Relaxed point defects in Ba3BN3 (P4/mmm)

Each is one defect in a periodic cell, named by the atoms that it adds and removes. Nearby atoms may have rearranged, and its site needn't be the most stable one. Unless it was free, the lattice is the bulk crystal's, which may come from another functional.

One N vacancy (B8Ba24N23, charge +3), relaxed in r2SCAN:
55
Lattice="-8.2544 -8.2544 0 8.2544 -8.2544 0 0 -8.2544 8.6707" pbc="T T T"
Ba -0.145 -12.152 0.001
N -2.069 -10.296 0.001
Ba 4.051 -8.297 0.003
Ba -0.021 -8.181 -0.001
N -2.028 -6.192 0.002
Ba 4.05 -4.089 0
N -2.069 -2.086 0.002
Ba -0.148 -0.235 0.003
Ba -2.041 -14.445 2.495
Ba 1.996 -14.446 2.49
Ba -6.203 -10.31 2.551
Ba -2.103 -10.315 2.595
Ba 2.052 -10.329 2.553
Ba 6.151 -10.323 2.585
Ba -2.101 -6.192 2.581
Ba 2.062 -6.192 2.567
N 0.047 -16.453 2.984
N 4.029 -12.459 2.976
N -4.123 -12.361 2.983
N 0.049 -12.439 2.982
N -0.036 -8.271 2.975
N 4.132 -8.277 2.984
N -4.226 -8.18 2.976
N -0.037 -4.113 2.974
B 0.004 -16.495 4.34
B 4.082 -16.478 4.332
B -4.173 -12.416 4.335
B 0.005 -12.399 4.339
B 4.082 -12.415 4.331
B 0.005 -8.239 4.326
B 4.081 -8.222 4.336
B 0.004 -4.144 4.326
N 0.045 -20.693 5.682
N -0.041 -16.529 5.691
N 4.132 -16.531 5.684
N -4.229 -16.431 5.692
N -4.229 -12.462 5.69
N -0.04 -12.365 5.69
N 4.131 -12.362 5.683
N 0.045 -8.198 5.683
Ba -2.092 -18.568 6.085
Ba 2.058 -18.587 6.112
Ba -2.098 -14.444 6.084
Ba 2.059 -14.445 6.103
Ba -2.092 -10.326 6.082
Ba 2.057 -10.309 6.113
Ba -6.259 -14.445 6.187
Ba 6.218 -14.445 6.177
N -1.561 -22.701 8.667
N 2.234 -18.696 8.667
N -6.021 -18.448 8.667
Ba -3.945 -16.661 8.667
N 2.123 -14.447 8.668
Ba -0.024 -12.455 8.669
Ba -3.943 -12.229 8.666

One N vacancy (B8Ba24N23, charge +1), loosely relaxed in r2SCAN:
55
Lattice="-8.2544 -8.2544 0 8.2544 -8.2544 0 0 -8.2544 8.6707" pbc="T T T"
Ba -0.117 -12.314 0.003
Ba 4.232 -12.247 0.002
N 2.252 -10.356 0.004
N -6.004 -10.277 0.006
N -1.916 -10.264 0
Ba 8.142 -8.322 0.004
Ba 4.079 -8.226 0.004
Ba 4.084 -4.156 0.002
Ba -2.094 -14.444 2.523
Ba 2.056 -14.445 2.513
Ba -6.22 -10.315 2.545
Ba -2.09 -10.327 2.548
Ba 2.037 -10.326 2.545
Ba 6.165 -10.319 2.548
Ba -2.093 -6.186 2.533
Ba 2.008 -6.189 2.533
N 0.005 -16.467 2.968
N -4.154 -12.376 3.001
N 0.004 -12.424 2.967
N 4.066 -12.404 2.961
N -0.05 -8.268 2.988
N 4.1 -8.259 3.001
N -4.188 -8.234 2.964
N -0.049 -4.115 2.989
B -0.013 -16.496 4.322
B 4.085 -16.502 4.319
B -0.014 -12.396 4.321
B 4.085 -12.392 4.317
B 8.238 -12.397 4.341
B -0.018 -8.241 4.341
B -4.167 -12.394 4.353
B 4.087 -8.242 4.353
N 0.007 -20.681 5.695
N -4.18 -16.486 5.709
N -0.039 -16.526 5.674
N 4.103 -16.525 5.672
N -4.18 -12.406 5.708
N -0.04 -12.368 5.673
N 4.102 -12.371 5.669
N 0.006 -8.214 5.695
Ba -2.078 -18.585 6.115
Ba 2.043 -18.58 6.133
Ba -6.202 -14.447 6.149
Ba -2.094 -14.445 6.134
Ba 2.009 -14.444 6.131
Ba 6.165 -14.442 6.138
Ba -2.076 -10.315 6.117
Ba 2.048 -10.316 6.133
N -1.862 -22.704 8.666
Ba -4.028 -16.647 8.669
Ba -0.023 -16.497 8.666
N 2.27 -14.452 8.668
N -1.898 -14.45 8.668
Ba -0.022 -12.396 8.67
N -1.921 -10.367 8.666

One Ba vacancy (B8Ba23N24, charge -2), loosely relaxed in r2SCAN:
55
Lattice="-8.2544 -8.2544 0 8.2544 -8.2544 0 0 -8.2544 8.6707" pbc="T T T"
N -2.032 -14.26 0.131
N -6.193 -10.178 0.133
N 2.063 -10.234 0.12
N -2.102 -6.011 0.128
Ba 0.11 -16.428 0.156
Ba 0.152 -12.568 0.161
Ba 3.975 -12.56 0.163
Ba -4.234 -8.181 0.151
Ba 2.06 -6.233 2.295
Ba -2.081 -10.376 2.388
Ba 6.209 -10.374 2.387
Ba -2.004 -14.466 2.645
Ba -2.126 -6.209 2.65
Ba 2.063 -10.387 2.661
Ba -6.194 -10.28 2.66
N 0.025 -8.238 2.915
N 4.103 -8.238 2.918
N -4.189 -12.458 2.954
N -0.137 -12.248 3.044
N 4.266 -12.245 3.041
N 0.064 -4.202 2.951
N -0.185 -16.709 3.067
N -3.939 -8.458 3.066
B -4.129 -12.411 4.305
B 0.01 -8.273 4.268
B 4.116 -8.276 4.27
B 0.002 -4.159 4.302
B -0.072 -16.608 4.402
B -0.08 -12.33 4.384
B 4.206 -12.327 4.381
B -4.056 -8.357 4.4
N -4.137 -16.562 5.622
N 0.006 -8.305 5.619
N -0.046 -20.642 5.654
N 4.097 -16.534 5.748
Ba 2.062 -14.447 5.736
N -4.084 -12.383 5.656
N -0.035 -12.407 5.735
N 4.156 -12.403 5.732
N 0.024 -16.529 5.75
Ba -6.191 -14.461 5.815
Ba -2.068 -18.571 6.069
Ba -2.053 -10.315 6.064
Ba 2.062 -18.663 6.251
Ba -2.12 -14.485 6.272
Ba 6.252 -14.486 6.274
Ba 2.063 -10.309 6.262
N -6.188 -14.36 8.233
N 2.067 -14.256 8.397
N -2.137 -18.291 8.534
N 6.257 -18.287 8.531
Ba -0.015 -16.548 8.635
Ba 4.135 -16.548 8.635
Ba 0.004 -12.406 8.616
Ba 4.123 -12.407 8.609

One B vacancy (B7Ba24N24, charge -3), loosely relaxed in r2SCAN:
55
Lattice="-8.2544 -8.2544 0 8.2544 -8.2544 0 0 -8.2544 8.6707" pbc="T T T"
Ba -0.054 -12.386 -0.001
Ba 4.112 -12.383 0.003
Ba -4.185 -8.253 0.01
N 2.246 -6.198 0.048
Ba -0.056 -4.127 0.003
Ba 4.11 -4.132 0.004
N -1.959 -10.406 0.064
N 2.244 -10.312 0.052
N -1.959 -6.106 0.062
Ba -0.048 -8.254 0.182
N 0.019 -16.509 2.356
Ba -1.947 -14.597 2.508
Ba 1.898 -14.583 2.509
Ba -2.133 -10.359 2.547
Ba 2.074 -10.358 2.533
Ba -6.359 -10.184 2.513
Ba 6.31 -10.17 2.507
Ba 2.073 -6.151 2.533
Ba -2.132 -6.149 2.542
N -4.127 -12.414 2.984
N -0.027 -12.373 2.984
N 4.124 -12.352 2.984
N -4.142 -8.256 2.983
N -0.009 -8.257 2.99
N 4.086 -8.256 2.988
N -0.027 -4.137 2.983
B 4.114 -16.51 4.334
B -4.127 -12.404 4.336
B -0.025 -12.372 4.335
B 4.126 -12.36 4.336
B 8.229 -12.392 4.334
B -0.013 -8.256 4.333
B 4.091 -8.255 4.339
N -0.029 -20.647 5.685
N -4.166 -16.509 5.691
N 4.112 -16.509 5.685
N -4.124 -12.398 5.688
N -0.028 -12.371 5.686
N 4.131 -12.363 5.688
N -0.016 -8.254 5.676
Ba -6.169 -14.4 6.133
Ba 6.127 -14.409 6.132
Ba -2.129 -10.354 6.133
Ba 2.085 -10.361 6.13
Ba -1.947 -18.429 6.166
Ba 1.898 -18.435 6.158
Ba -1.949 -14.589 6.17
Ba 1.897 -14.585 6.162
N 0.005 -16.507 6.309
Ba -0.039 -8.255 8.488
N -1.958 -22.615 8.616
N -6.012 -18.574 8.614
N -6.013 -14.448 8.618
N -1.957 -10.403 8.611
Ba 4.068 -16.508 8.666

One interstitial B atom (B9Ba24N24, charge +3), loosely relaxed in r2SCAN:
57
Lattice="-8.2544 -8.2544 0 8.2544 -8.2544 0 0 -8.2544 8.6707" pbc="T T T"
Ba -4.145 -12.349 0.019
Ba -0.128 -12.278 0.022
N 2.062 -10.478 0.015
N -1.98 -10.448 0.022
N -6.193 -10.104 0.018
B -6.193 -8.767 0.018
Ba -3.51 -8.217 0.014
Ba 0.144 -8.173 0.02
Ba 3.979 -8.176 0.02
Ba 7.637 -8.218 0.033
N -6.194 -7.429 0.018
N 2.062 -6.178 0.021
N -1.93 -6.115 0.021
N 6.054 -6.114 0.02
Ba 0.013 -4.097 0.02
Ba -4 -4.023 0.02
N -2.149 -2.193 0.02
Ba 2.063 -14.532 2.447
Ba 2.061 -10.36 2.497
Ba -2.151 -14.355 2.6
Ba -2.004 -10.314 2.598
Ba 6.124 -10.318 2.599
Ba -1.983 -6.106 2.597
Ba 2.06 -6.135 2.602
Ba -6.191 -10.213 2.684
N -0.033 -16.447 3.009
N 0.037 -12.44 2.971
N 4.091 -12.437 2.978
N -4.163 -12.275 3.035
N -4.097 -8.192 3.011
N 0.007 -8.233 2.987
N 4.123 -8.233 2.989
N 0.036 -4.021 3.028
B -4.109 -16.465 4.343
B 0.039 -12.362 4.323
B 4.086 -12.36 4.33
B -0.019 -8.21 4.341
B 0.04 -20.614 4.38
B -0.021 -16.467 4.365
B 4.144 -16.467 4.367
B -4.17 -12.361 4.387
N 0.033 -20.692 5.732
N 0.002 -16.489 5.718
N 4.118 -16.49 5.72
N -4.097 -16.446 5.699
N -4.166 -12.44 5.738
N 0.031 -12.276 5.675
N 4.09 -12.276 5.682
N -0.033 -8.191 5.697
Ba 2.062 -10.215 6.022
Ba -2.005 -18.57 6.111
Ba -1.977 -14.357 6.113
Ba 2.063 -14.384 6.106
Ba 6.107 -14.361 6.111
Ba -2.121 -10.314 6.115
Ba 2.066 -18.614 6.207
Ba -6.193 -14.534 6.262
